Relaxed surfaces of CaPd2O4 (I41/a)

Miller indices refer to the conventional cell with roughly a = 5.8 Å, c = 10.1 Å. A slab's termination, or an adsorbate's site, needn't be the most stable one. Unless it was free, the lattice is the bulk crystal's, which may come from another functional.

A (101) slab (6 Ca, 24 O and 12 Pd atoms, net moment 9.8 μB), relaxed in r2SCAN with the first 17 atoms held:
42
Lattice="5.777 0 0 -2.8885 5.853 0 0 0 29.5491" pbc="T T F"
O 0.56 2.892 11.99
O 0.258 5.51 12.534
Ca 4.333 1.895 12.788
O 3.449 4.283 12.779
Pd 1.444 0.076 13.416
Ca 1.444 4.109 14.044
O 2.328 1.721 14.054
O 5.519 0.494 14.298
O -0.56 3.112 14.843
O 0.258 5.475 15.836
Pd 0 1.577 15.929
Pd 2.888 1.577 15.929
Pd -1.444 4.503 15.929
O 2.631 3.531 16.022
O 0.56 0.041 17.015
O 0.258 2.659 17.559
O 3.449 1.432 17.804
O 3.225 2.679 7.566
O 0.669 1.252 7.778
Ca -1.583 4.837 8.08
Pd 1.505 2.878 8.293
O 2.184 4.654 8.988
Ca 4.406 1.272 9.105
O -0.208 3.351 9.211
O 2.398 0.139 9.797
O 3.143 2.507 10.802
Pd 1.462 1.506 10.923
Pd 0.034 4.431 10.889
Pd 2.858 4.453 10.903
O -0.248 0.548 11.015
Ca 1.441 4.92 17.801
Pd -1.448 3.087 18.418
Ca 1.45 1.255 19.126
O -0.589 4.76 19.059
O 2.587 3.463 19.262
O 5.229 0.221 19.894
O 0.189 2.633 20.805
Pd -0.015 4.547 20.935
Pd 2.797 4.494 20.917
Pd 4.335 1.614 20.995
O 2.689 0.593 21.11
O 3.471 3.085 21.97

A (211) slab (10 Ca, 40 O and 20 Pd atoms, net moment 15.8 μB), relaxed in r2SCAN with the first 20 atoms held:
70
Lattice="6.5269 0 0 -1.1429 10.3943 0 0 0 26.8778" pbc="T T F"
O -0.058 9.794 11.322
O 4.255 8.279 11.536
Ca 2.474 9.852 11.579
O 5.024 5.517 11.715
O 2.574 1.576 11.855
Pd 1.414 4.254 12.518
O 0.254 6.932 13.181
O 4.331 2.991 13.322
O 5.099 0.229 13.501
Ca -0.789 9.05 13.457
O 1.743 9.108 13.715
Pd 2.692 1.986 13.77
Pd 5.955 1.986 13.77
O 2.498 5.259 13.826
Pd 2.121 7.184 13.77
O 0.285 3.744 14.04
Ca 5.031 5.317 14.083
O 1.053 0.982 14.219
O 3.988 7.435 14.359
Pd 2.827 10.113 15.023
Pd 4.227 2.496 7.8
O 2.893 5.451 8.189
O 0.468 1.471 8.336
O 0.142 9.164 8.489
O 5.278 3.877 8.643
Pd 4.732 5.759 8.645
Ca 1.883 7.634 8.65
Pd 2.127 0.54 8.703
O 4.319 7.638 8.798
Pd 5.433 0.428 8.871
O 2.885 2.344 9.12
O 2.596 9.889 9.146
Ca 1.139 3.952 9.163
O 0.083 6.057 9.275
Pd 5.454 8.714 10.01
O 5.344 1.063 10.714
O 1.773 7.542 10.874
Ca 4.374 3.239 10.989
O 2.552 4.758 10.988
O 0.317 3.253 11.209
Pd 0.132 6.518 11.25
Pd 0.696 1.324 11.294
Pd 3.4 6.529 11.31
O 2.806 2.413 15.673
O -0.829 8.88 15.861
Ca 1.748 4.539 15.957
O -0.068 6.093 15.987
Pd 4.677 2.681 16.218
O 4.247 4.606 16.205
Pd 0.794 7.859 16.219
O 5.044 0.751 16.326
Pd 4.059 7.882 16.289
O 1.657 9.631 16.542
Ca 1.001 0.797 16.618
O 2.416 6.846 16.65
O 0.029 2.957 16.795
Pd 5.26 5.694 17.498
O 4.059 8.341 18.271
Ca 4.175 0.106 18.393
O 2.424 1.784 18.4
O 1.597 4.494 18.464
Pd -0.044 3.489 18.662
O -0.165 6.82 18.71
O 0.082 0.087 18.753
Pd 3.238 3.442 18.814
Ca 2.287 6.765 18.88
Pd -0.576 8.7 18.873
O 4.04 5.211 18.984
O 4.904 2.467 19.093
O 1.277 8.933 19.317

A (103) slab (8 Ca, 32 O and 16 Pd atoms, net moment 8 μB), relaxed in r2SCAN with the first 22 atoms held:
56
Lattice="5.777 0 0 -2.8885 10.0501 0 0 0 27.2183" pbc="T T F"
Ca -1.444 5.802 11.622
O 2.328 4.539 11.815
Pd 0 2.666 11.988
Pd 2.888 2.666 11.988
Pd 1.444 7.691 11.988
O 3.449 0.794 12.161
Ca -1.444 9.581 12.353
O -0.258 4.313 13.045
O -0.258 7.613 12.961
O 2.328 8.798 13.362
O 0.56 1.604 13.539
Pd 1.444 5.201 13.451
O 3.146 2.789 13.941
O 3.146 6.089 13.856
Ca 4.333 0.821 14.548
O -0.56 9.608 14.741
Pd 1.444 2.71 14.914
Pd 0 7.735 14.914
Pd 2.888 7.735 14.914
O 0.56 5.863 15.087
Ca 4.333 4.6 15.279
O -0.258 2.632 15.887
O -1.828 8.333 8.043
O 0.426 2.757 8.194
Ca 1.131 0.606 8.89
O 1.917 9.46 8.879
Pd 4.533 2.817 9.039
Pd -0.501 7.494 9.141
Pd 2.537 7.6 9.14
O 3.714 5.961 9.208
Ca 1.605 4.449 9.593
O 2.828 2.501 9.931
O -0.406 9.273 10.115
O 0.936 6.659 10.232
Pd 4.185 0.081 10.548
O -0.458 3.875 10.474
O 0.166 0.979 10.914
O 3.16 7.785 11.031
O 2.67 9.369 16.002
Pd 1.513 0.2 16.382
O 2.242 3.781 16.373
O 3.438 6.645 16.429
O 3.205 1.086 16.796
O 0.366 7.962 16.843
Ca 1.458 5.93 17.564
Pd -1.339 7.744 17.813
Pd 2.964 2.766 17.881
O 0.68 0.758 18.042
Pd 0.068 2.59 17.963
Ca 1.57 9.632 18.039
O -0.26 4.485 18.2
O 2.734 4.383 18.944
O 4.296 1.909 18.964
O 2.926 7.215 18.98
Pd -1.593 5.603 19.114
O -0.182 7.024 19.227

A (211) slab (10 Ca, 40 O and 20 Pd atoms, net moment 15.7 μB), relaxed in r2SCAN with the first 27 atoms held:
70
Lattice="6.5269 0 0 -1.1429 10.3943 0 0 0 27.4005" pbc="T T F"
Pd 3.97 2.93 11.715
O 2.81 5.607 12.378
O 0.36 1.667 12.518
Ca 1.767 7.725 12.654
O -0.014 9.299 12.697
O 4.299 7.784 12.912
Pd 1.985 0.662 12.967
Pd 5.249 0.662 12.967
O 5.055 3.935 13.022
Pd 4.677 5.859 12.967
O 2.842 2.42 13.237
Ca 1.06 3.993 13.28
O 2.467 10.052 13.416
O 0.017 6.111 13.556
Pd 5.384 8.789 14.219
O 5.367 1.072 14.882
O 1.774 7.526 15.023
Ca 4.324 3.19 15.158
O 2.542 4.764 15.201
O 0.329 3.249 15.416
Pd 0.707 1.324 15.471
Pd 0.135 6.521 15.471
Pd 3.399 6.521 15.471
O -0.058 9.794 15.527
O 4.255 8.279 15.741
Ca 2.474 9.852 15.784
O 5.024 5.517 15.92
O 2.983 0.211 7.538
O 2.711 7.881 7.697
Pd 1.072 4.423 7.853
O 0.421 6.217 7.895
Ca 4.499 6.501 7.933
Pd 3.506 9.662 7.902
O 1.275 2.597 8.002
Pd 0.278 9.607 8.067
O 5.452 0.933 8.323
O 5.148 8.63 8.335
Ca 3.58 2.389 8.443
O 2.953 4.699 8.44
Pd 1.5 7.366 9.185
O 0.246 10.085 9.947
Ca 0.381 1.849 10.118
O 5.126 3.402 10.146
O 4.414 6.206 10.118
O 2.86 1.858 10.479
Pd 2.783 5.147 10.453
Pd -0.491 5.153 10.469
O 2.551 8.408 10.508
Pd 2.123 10.323 10.53
O 0.346 6.924 10.707
Ca 5.062 8.517 10.807
O 1.132 4.14 10.85
O 5.136 0.223 11.065
O 2.571 1.658 16.015
Pd 1.387 4.276 16.738
O 0.237 6.924 17.457
O 4.271 3.087 17.588
Ca -0.848 9.03 17.581
O 5.022 0.214 17.748
Pd 2.575 2.164 17.916
Pd 5.858 2.04 18.01
O 2.528 5.316 17.963
Ca 4.949 5.324 18.143
Pd 2.119 7.195 18.084
O 1.624 9.08 18.065
O 0.173 3.805 18.208
O 0.947 1.072 18.253
O 3.957 7.493 18.547
Pd 3.585 0.151 19.044
O 3.071 1.768 19.841

A (213) slab (10 Ca, 40 O and 20 Pd atoms, net moment 14 μB), relaxed in r2SCAN with the first 25 atoms held:
70
Lattice="6.5269 0 0 2.5566 12.6622 0 0 0 25.1971" pbc="T T F"
O 5.67 11.866 10.871
O 3.382 2.121 11.285
Ca 4.895 6.919 11.364
O 4.902 4.547 11.52
O 7.427 6.673 11.461
Pd 5.249 1.576 11.621
O 8.152 11.267 11.723
O 5.627 9.141 11.782
Ca 8.159 8.895 11.878
O 0.589 1.031 11.958
O 0.856 3.948 12.372
Pd 1.985 5.529 12.649
Pd 3.263 11.861 12.649
Pd 6.527 11.861 12.649
O 3.114 7.11 12.926
O 3.382 10.028 13.34
Ca 2.339 2.163 13.42
O 4.871 1.917 13.516
O 4.902 12.454 13.576
Pd 5.249 9.483 13.677
O 3.07 4.386 13.838
O 5.595 6.512 13.778
Ca 5.602 4.14 13.934
O 7.116 8.938 14.014
O 7.383 11.856 14.427
O 4.266 8.295 7.442
O 5.909 10.489 7.633
O 2.009 6.653 7.733
Pd 3.996 10.377 7.817
Ca 4.303 5.921 8.023
O 3.476 0.778 8.32
Pd 4.614 2.213 8.533
Pd 6.008 8.733 8.478
Pd 2.552 8.402 8.587
O 5.472 3.905 8.782
O 5.959 6.91 9.182
O 3.406 11.502 9.264
Ca 7.444 11.664 9.389
O 7.574 9.267 9.499
Pd 1.277 6.31 9.563
O 5.761 1.174 9.718
O 1.623 3.351 9.712
Ca 1.738 0.981 9.915
O 3.163 5.804 9.939
O 3.427 8.718 10.347
Pd 3.246 3.964 10.629
Pd 6.509 3.952 10.569
Pd 4.492 10.336 10.618
Pd 5.958 0.788 14.709
Pd 3.985 7.08 14.721
Pd 7.262 7.076 14.675
O 0.524 2.423 14.971
O 7.341 5.23 15.38
Ca 2.216 10.086 15.37
O 2.357 7.699 15.568
O 4.679 9.835 15.599
Pd 2.653 4.518 15.73
O 2.888 1.638 15.766
Ca 5.528 11.981 15.876
O 0.666 0.088 16.125
O 4.479 3.838 16.133
O 4.99 7.045 16.518
Pd 1.201 1.997 16.747
Pd 5.849 8.726 16.725
Pd 4.468 1.989 16.88
O 7.019 10.117 16.957
Ca 6.192 4.792 17.232
O 1.806 3.792 17.345
O 4.238 0.346 17.639
O 6.108 2.508 17.759

A (112) slab (8 Ca, 32 O and 16 Pd atoms, net moment 12.5 μB), relaxed in r2SCAN with the first 21 atoms held:
56
Lattice="6.5269 0 0 0 8.1699 0 0 0 27.3816" pbc="T T F"
O 4.559 5.685 11.622
O 3.038 3.278 12.005
O 0.513 1.235 12.597
Ca 3.045 1.021 12.752
Pd 1.414 4.085 12.752
Pd 4.677 4.085 12.752
Ca 6.309 7.149 12.752
O 2.314 6.935 12.907
O 6.316 4.892 13.5
O 4.795 2.485 13.882
O 4.528 7.727 14.216
Pd 0.135 2.042 14.345
Pd 3.399 6.127 14.345
O 2.27 4.528 14.474
O 2.002 1.6 14.808
O 0.482 7.363 15.191
O 4.484 5.32 15.783
Pd 2.121 0 15.938
Pd 5.384 0 15.938
Ca 3.752 3.064 15.938
Ca 0.489 5.106 15.938
O 3.539 2.504 7.405
O 3.051 7.513 7.949
Pd 5.206 2.101 7.982
Pd 2.037 5.979 8.009
O 0.828 4.603 8.101
O 0.448 1.627 8.447
O 5.555 7.337 8.92
O 3.144 5.2 9.431
Ca 2.313 3.022 9.485
Pd 0.652 0.025 9.568
Pd 3.925 8.115 9.626
O 4.812 2.881 9.741
Ca 5.67 5.11 9.685
O 2.311 0.82 10.285
O 0.826 6.575 10.687
O 0.571 3.628 11.008
Pd 5.94 2.038 11.17
Pd 2.686 6.1 11.167
O 4.794 0.443 11.327
O 6.306 2.813 16.135
O 3.754 0.838 16.645
O 2.238 6.524 17.015
O 2.04 3.534 17.406
Pd 4.108 6.138 17.545
Pd 0.836 1.991 17.629
O 6.159 0.426 17.761
O 5.981 5.723 18.036
O 4.554 3.206 18.637
Ca 4.091 0.918 18.849
Ca 1.209 7.155 18.917
Pd 2.931 4.206 19.04
O 1.85 1.223 19.103
Pd 6.222 4.094 19.121
O 3.652 6.869 19.279
O 1.312 4.946 19.749

A (213) slab (10 Ca, 40 O and 20 Pd atoms, net moment 15.5 μB), relaxed in r2SCAN with the first 28 atoms held:
70
Lattice="6.5269 0 0 2.5566 12.6622 0 0 0 24.8846" pbc="T T F"
O 3.382 2.121 10.534
Ca 4.895 6.919 10.614
O 7.427 6.673 10.71
O 4.902 4.547 10.77
Pd 5.249 1.576 10.871
O 5.627 9.141 11.032
O 8.152 11.267 10.972
Ca 8.159 8.895 11.128
O 0.589 1.031 11.208
O 0.856 3.948 11.621
Pd 1.985 5.529 11.899
Pd 3.263 11.861 11.899
Pd 6.527 11.861 11.899
O 3.114 7.11 12.176
O 3.382 10.028 12.59
Ca 2.339 2.163 12.67
O 4.871 1.917 12.766
O 4.902 12.454 12.825
Pd 5.249 9.483 12.926
O 5.595 6.512 13.028
O 3.07 4.386 13.087
Ca 5.602 4.14 13.183
O 7.116 8.938 13.263
O 7.383 11.856 13.677
Pd 5.955 0.774 13.954
Pd 3.97 7.105 13.954
Pd 7.234 7.105 13.954
O 0.557 2.355 14.232
O 7.141 9.641 7.418
O 3.476 0.747 7.586
Pd 4.632 2.184 7.781
O 5.617 3.706 8.106
Pd 5.587 8.738 8.052
Pd 2.232 9.012 8.247
O 6.07 6.868 8.277
O 3.112 10.844 8.436
Ca 7.426 11.727 8.682
Pd 1.322 6.447 8.8
O 5.788 1.113 8.96
O 1.616 3.332 8.972
O 3.873 8.413 9.143
Ca 1.725 0.995 9.182
O 3.09 5.795 9.171
Pd 3.236 3.98 9.847
Pd 4.499 10.226 9.804
Pd 6.504 3.894 9.861
O 5.561 11.885 10.108
Ca 2.287 10.12 14.527
O 7.351 5.251 14.581
O 2.34 7.775 14.843
O 5 9.805 14.909
Pd 2.692 4.75 14.999
O 3.12 12.255 15.113
O 3.044 1.77 15.169
Ca 5.543 12.089 15.203
O 4.544 4.161 15.37
O 4.685 7.056 15.853
Pd 1.451 2.529 15.979
Pd 4.706 2.333 16.062
Pd 5.931 8.536 16.149
O 7.245 10.014 16.47
Ca 6.258 5.305 16.567
O 4.956 0.491 16.688
O 6.361 3 16.92
O 2.229 5.06 16.851
Pd 0.247 0.031 17.004
Ca 2.591 7.293 16.996
O 8.442 9.751 16.99
O 6.879 7.383 17.346
O 4.522 12.284 17.425

A (001) slab (6 Ca, 24 O and 12 Pd atoms, net moment 5.8 μB), relaxed in r2SCAN with the first 20 atoms held:
42
Lattice="5.777 0 0 0 5.777 0 0 0 30.2918" pbc="T T F"
O 4.591 3.449 11.801
O 1.186 5.217 11.801
Pd 2.888 0 12.601
Pd 2.888 2.888 12.601
O 4.591 0.56 13.4
O 1.186 2.328 13.4
Ca 0 4.333 13.873
O 3.772 3.146 14.347
O 2.005 5.519 14.347
Pd 1.444 1.444 15.146
Pd 4.333 1.444 15.146
O 0.884 3.146 15.945
O 4.893 5.519 15.945
Ca 2.888 4.333 16.419
O 1.702 0.56 16.892
O 4.075 2.328 16.892
Pd 0 0 17.691
Pd 0 2.888 17.691
O 1.702 3.449 18.491
O 4.075 5.217 18.491
Pd 0 4.332 8.14
O 1.698 3.414 8.282
O 4.078 5.25 8.282
O 1.056 0.096 8.946
Ca 2.888 1.444 8.922
O 4.721 2.792 8.947
Pd 1.623 4.302 10.058
Pd 4.154 4.363 10.058
O 3.782 0.33 10.868
O 1.995 2.559 10.868
Ca 0 1.444 11.429
Ca 2.889 1.444 18.863
O 0.894 0.33 19.423
O 4.883 2.559 19.423
Pd 4.511 4.302 20.234
Pd 1.265 4.363 20.234
O 3.944 0.096 21.346
O 1.833 2.792 21.345
Ca 0 1.444 21.37
O 4.587 3.414 22.01
O 1.19 5.25 22.01
Pd 2.888 4.332 22.151

A (110) slab (6 Ca, 24 O and 12 Pd atoms, net moment 9.6 μB), relaxed in r2SCAN with the first 16 atoms held:
42
Lattice="6.5269 0 0 -1.4137 6.372 0 0 0 27.6396" pbc="T T F"
O 2.675 2.056 11.595
O 2.75 6.217 11.96
Ca 1.632 0 12.174
O 0.918 3.934 12.387
O 4.964 4.908 12.752
Pd -0.707 3.186 13.195
Pd 2.557 3.186 13.195
O 0.15 1.464 13.637
O 4.195 2.438 14.002
Ca 4.895 0 14.216
O 2.363 0.155 14.43
O 2.438 4.316 14.795
Pd 1.278 1.593 15.237
Pd 0.571 4.779 15.237
O 5.231 5.242 15.68
O 0.194 3.031 16.045
O 5.074 5.058 7.733
Ca 3.991 3.128 8.34
O 4.855 0.892 8.402
O 2.259 1.692 8.756
Pd 5.09 6.346 9.05
Pd 3.21 0.046 9.083
O 2.656 4.666 9.515
O 0.211 5.593 9.857
Ca 0.91 3.208 10.217
O 4.957 3.343 10.349
O -0.091 1.091 10.658
Pd 4.573 1.589 11.171
Pd 3.819 4.777 11.161
Ca 4.232 3.193 16.267
O 4.941 0.807 16.497
O 2.444 1.797 16.865
Pd 0.1 0.081 17.227
Pd 3.348 0.09 17.346
O 2.79 4.674 17.791
O 0.325 5.634 17.951
Ca 0.925 3.29 18.128
O 5.091 3.351 18.564
O 0.149 1.25 18.821
Pd 4.049 4.829 19.272
Pd 4.849 1.594 19.409
O 3.205 6.264 20.179

A (123) slab (10 Ca, 40 O and 20 Pd atoms, net moment 16 μB), relaxed in r2SCAN with the first 24 atoms held:
70
Lattice="6.5269 0 0 -2.5566 12.6622 0 0 0 25.3578" pbc="T T F"
Pd 0.707 4.755 11.121
Pd -0.571 11.086 11.121
Pd 2.692 11.086 11.121
O 5.099 2.317 11.621
O -2.196 12.056 11.642
O 2.574 4.443 11.681
O -1.472 8.289 11.688
Ca 1.06 8.121 11.892
Pd 3.97 0.802 12.149
Ca 4.324 6.144 12.406
O 0.329 5.976 12.61
O 2.81 9.822 12.617
O 1.053 2.21 12.657
O 0.285 11.948 12.677
Pd -0.571 3.179 13.177
Pd 2.692 3.179 13.177
Pd -1.85 9.51 13.177
O 5.055 0.382 13.744
O 4.331 4.149 13.697
O 2.542 7.073 13.677
O 0.017 9.198 13.736
Ca 1.06 0.214 13.948
Pd 1.414 5.557 14.205
Ca 1.767 10.9 14.462
O 0.994 5.368 7.61
O 1.314 11.445 7.573
Pd 0.054 3.852 8.098
Ca 3.633 11.274 8.086
O 2.958 9.104 8.431
O 1.464 0.166 8.458
O 5.378 2.526 8.496
Ca 0.709 9.437 8.55
O 3.534 5.405 8.672
Pd 0.727 12.657 8.926
Pd 1.902 6.357 9.072
Pd 5.124 6.371 9.114
O 0.25 7.37 9.412
O -1.342 10.191 9.48
O 1.175 3.467 9.655
O 2.568 12.449 9.656
Ca 3.676 3.366 9.936
Pd 3.988 8.7 10.039
Ca 0.398 1.376 10.362
O 2.897 1.185 10.486
O 5.362 5.035 10.564
O 2.772 7.257 10.609
O 1.06 10.115 10.648
O 2.834 1.877 14.635
O 4.275 10.791 14.64
O 0.241 4.064 14.79
O 5.023 6.942 14.765
Pd 4.738 1.685 15.165
Pd 3.412 7.962 15.208
Pd 0.159 7.897 15.25
O 1.778 8.882 15.691
O 0.089 1.422 15.764
O 2.532 5.067 15.804
O 0.043 11.755 15.838
Ca 4.887 4.922 15.95
Ca 1.776 2.943 16.317
Pd -1.238 10.392 16.291
O 0.357 6.57 16.725
O 4.268 8.892 16.712
O 4.184 2.572 16.847
O 2.514 12.046 16.838
Pd 3.487 0.467 17.031
Pd 0.176 0.213 17.318
Pd 2.146 6.284 17.299
O 1.825 1.104 17.785
O 3.824 5.99 17.929

A (123) slab (10 Ca, 40 O and 20 Pd atoms, net moment 16 μB), relaxed in r2SCAN with the first 29 atoms held:
70
Lattice="6.5269 0 0 -2.5566 12.6622 0 0 0 26.3782" pbc="T T F"
Pd 1.414 5.557 11.153
Ca 1.767 10.9 11.41
O 2.81 1.915 11.621
O 4.299 10.732 11.614
O 0.285 4.041 11.681
O 5.024 6.965 11.661
Pd 4.677 1.603 12.181
Pd 0.135 7.934 12.181
Pd 3.399 7.934 12.181
O 0.017 1.291 12.74
O 2.498 5.137 12.748
O 1.774 8.904 12.701
O -0.014 11.828 12.681
Ca 5.031 4.969 12.952
Pd -1.143 10.312 13.209
Ca 1.767 2.992 13.466
O 4.299 2.824 13.67
O 0.254 6.67 13.677
O 4.255 8.796 13.736
O 2.467 11.72 13.716
Pd 0.135 0.027 14.237
Pd 3.399 0.027 14.237
Pd 2.121 6.358 14.237
O -0.014 3.921 14.737
O 1.774 0.997 14.757
O 3.988 6.047 14.796
O -0.058 9.892 14.803
Ca 2.474 9.724 15.007
Pd 5.384 2.405 15.264
O -1.003 5.098 7.446
Pd 0.679 4.83 8.078
O 2.471 4.539 8.64
O 5.05 2.15 8.693
O -1.359 8.307 8.74
Pd 4.04 0.679 9.151
Ca 1.052 8.259 9.176
Ca 4.449 6.134 9.44
O 0.319 6.076 9.552
O 2.798 9.766 9.557
O 0.273 12.029 9.577
O 1.047 2.218 9.67
Pd 2.662 3.215 10.114
Pd -1.914 9.523 10.062
Pd -0.585 3.143 10.157
O 4.328 4.152 10.619
O 2.572 7.065 10.57
O 5.148 0.306 10.727
O -0.031 9.332 10.755
Ca 1.136 0.239 10.997
Ca -0.789 7.746 15.546
O 1.713 7.627 15.712
O -2.297 11.395 15.698
O 4.181 0.941 15.857
O 2.539 3.713 15.968
Pd -0.391 11.201 16.215
Pd 0.888 4.741 16.307
Pd 4.188 4.729 16.264
O -0.748 5.685 16.727
O 1.492 10.964 16.807
Ca 2.118 1.603 16.87
O -0.099 2.05 16.885
O 3.994 8.597 16.924
Ca 3.157 12.553 17.346
Pd 2.718 7.222 17.366
O 1.778 5.666 17.794
O -0.07 8.945 17.925
O -0.945 12.145 17.889
Pd -1.665 10.026 18.075
Pd 1.565 9.785 18.377
O 3.211 10.685 18.824
